Relaxed structures: Im-3m Ta(110) on Pm-3n W(110)

9 cells of Ta(110) on 2 of W(110), with [1-1-1] along [1-11]; the film is strained by +1.9% and +1.9% in the plane and −2.1% along its normal. The learned potential PET-MAD placed the film on the substrate, for up to three pairs of terminations. DFT then relaxed up to 6 Å on each side of the interface, with the rest of the substrate held and the rest of the film rigid, and the same atoms of each slab alone.

The strained slab of Im-3m Ta(110) alone (Ta45), relaxed in r2SCAN+rVV10:
45
Lattice="5.037 7.1235 0 -5.037 7.1235 0 0 0 22.4" pbc="T T F"
Ta 1.167 2.656 6.749
Ta -1.631 3.446 6.75
Ta 2.846 5.03 6.75
Ta 0.048 5.821 6.75
Ta -2.751 6.614 6.75
Ta 4.525 7.405 6.75
Ta 1.726 8.196 6.749
Ta -1.072 8.988 6.749
Ta 0.607 11.362 6.749
Ta -1.072 1.864 8.921
Ta 0.607 4.239 8.921
Ta -2.192 5.03 8.921
Ta 2.286 6.613 8.921
Ta -0.512 7.405 8.921
Ta -3.311 8.196 8.921
Ta 1.166 9.779 8.921
Ta -1.632 10.571 8.921
Ta 0.047 12.945 8.921
Ta 1.166 2.656 11.2
Ta -1.632 3.447 11.2
Ta 2.845 5.03 11.2
Ta 0.047 5.822 11.2
Ta -2.752 6.613 11.2
Ta 4.524 7.405 11.2
Ta 1.726 8.196 11.2
Ta -1.073 8.988 11.2
Ta 0.606 11.362 11.2
Ta -1.068 1.864 13.524
Ta 0.611 4.239 13.524
Ta -2.188 5.03 13.524
Ta 2.29 6.613 13.524
Ta -0.509 7.405 13.524
Ta -3.307 8.196 13.524
Ta 1.17 9.779 13.524
Ta -1.628 10.571 13.524
Ta 0.051 12.945 13.524
Ta 1.178 2.656 15.679
Ta -1.62 3.447 15.679
Ta 2.857 5.03 15.679
Ta 0.059 5.822 15.679
Ta -2.74 6.613 15.679
Ta 4.536 7.405 15.679
Ta 1.738 8.196 15.679
Ta -1.061 8.988 15.679
Ta 0.618 11.362 15.679

The interface (Ta45W64), relaxed in r2SCAN+rVV10:
109
Lattice="5.037 7.1235 0 -5.037 7.1235 0 0 0 38.4" pbc="T T F"
W -1.25 1.777 7.241
W -3.769 8.903 7.242
W -1.25 8.9 7.241
W 1.268 8.903 7.242
W -2.52 4.515 7.928
W 2.517 4.515 7.928
W 0.004 6.162 7.93
W 0.004 13.286 7.93
W 0 3.604 8.714
W -2.514 7.077 8.712
W 2.523 7.077 8.712
W 0 10.728 8.714
W 0 0.848 9.7
W 0 7.971 9.7
W -2.518 9.837 9.701
W 2.519 9.837 9.701
W -1.259 5.343 10.574
W 1.259 5.341 10.571
W 3.778 5.343 10.574
W 1.259 12.465 10.571
W -0.001 2.677 11.45
W -2.519 8.007 11.45
W 2.517 8.007 11.45
W 0 9.8 11.45
W 0 0 12.348
W -2.519 3.562 12.348
W 2.519 3.562 12.348
W 0 7.124 12.348
W 0 4.452 13.238
W -2.518 6.233 13.238
W 2.518 6.233 13.238
W 0 11.576 13.238
W -1.259 1.781 14.129
W 1.259 1.781 14.129
W -1.259 8.904 14.129
W 1.259 8.904 14.129
W -2.518 4.452 15.019
W 2.518 4.452 15.019
W 0 6.233 15.019
W 0 13.357 15.019
W -0.004 3.552 15.928
W -2.523 7.135 15.893
W 2.521 7.133 15.928
W 0.002 10.674 15.891
W -0.015 0.896 16.835
W 0.009 7.986 16.814
W -2.53 9.821 16.816
W 2.531 9.791 16.833
W 1.259 12.463 17.635
W -1.261 5.35 17.652
W 1.257 5.34 17.663
W -1.26 12.459 17.656
W -2.526 7.993 18.524
W 0.005 9.816 18.52
W 2.535 8.011 18.644
W -0.022 2.671 18.654
W -0.011 0.056 19.532
W 2.519 10.619 19.535
W 0.015 7.353 19.576
W -2.534 10.453 19.575
W -0.082 4.833 20.151
W 2.59 5.86 20.154
W -2.594 6.122 20.173
W 0.058 11.682 20.182
Ta 3.739 8.898 21.623
Ta -3.476 8.409 21.712
Ta 0.878 9.437 21.744
Ta -2.422 4.648 22.233
Ta -0.918 7.205 22.155
Ta -1.687 10.649 22.172
Ta -0.141 13.169 22.235
Ta 0.563 4.012 22.432
Ta 1.866 6.679 22.412
Ta 1.016 2.508 24.446
Ta -1.807 3.293 24.424
Ta -2.991 6.565 24.389
Ta 4.254 7.398 24.421
Ta 1.435 8.181 24.44
Ta -1.294 8.912 24.395
Ta 0.405 11.249 24.394
Ta 2.65 4.965 24.515
Ta -0.209 5.732 24.512
Ta 0.386 4.156 26.695
Ta -2.412 4.947 26.695
Ta 2.065 6.53 26.695
Ta -0.733 7.322 26.695
Ta -3.532 8.113 26.695
Ta 3.744 8.905 26.695
Ta 0.946 9.696 26.695
Ta -1.853 10.488 26.695
Ta -0.174 12.862 26.695
Ta 0.95 2.573 29.019
Ta -1.848 3.364 29.019
Ta 2.629 4.947 29.019
Ta -0.169 5.739 29.019
Ta -2.968 6.53 29.019
Ta 4.308 7.322 29.019
Ta 1.51 8.113 29.019
Ta -1.289 8.905 29.019
Ta 0.39 11.279 29.019
Ta 0.398 4.156 31.173
Ta -2.4 4.947 31.173
Ta 2.077 6.53 31.173
Ta -0.721 7.322 31.173
Ta -3.52 8.113 31.173
Ta 3.756 8.905 31.173
Ta 0.958 9.696 31.173
Ta -1.841 10.488 31.173
Ta -0.162 12.862 31.173
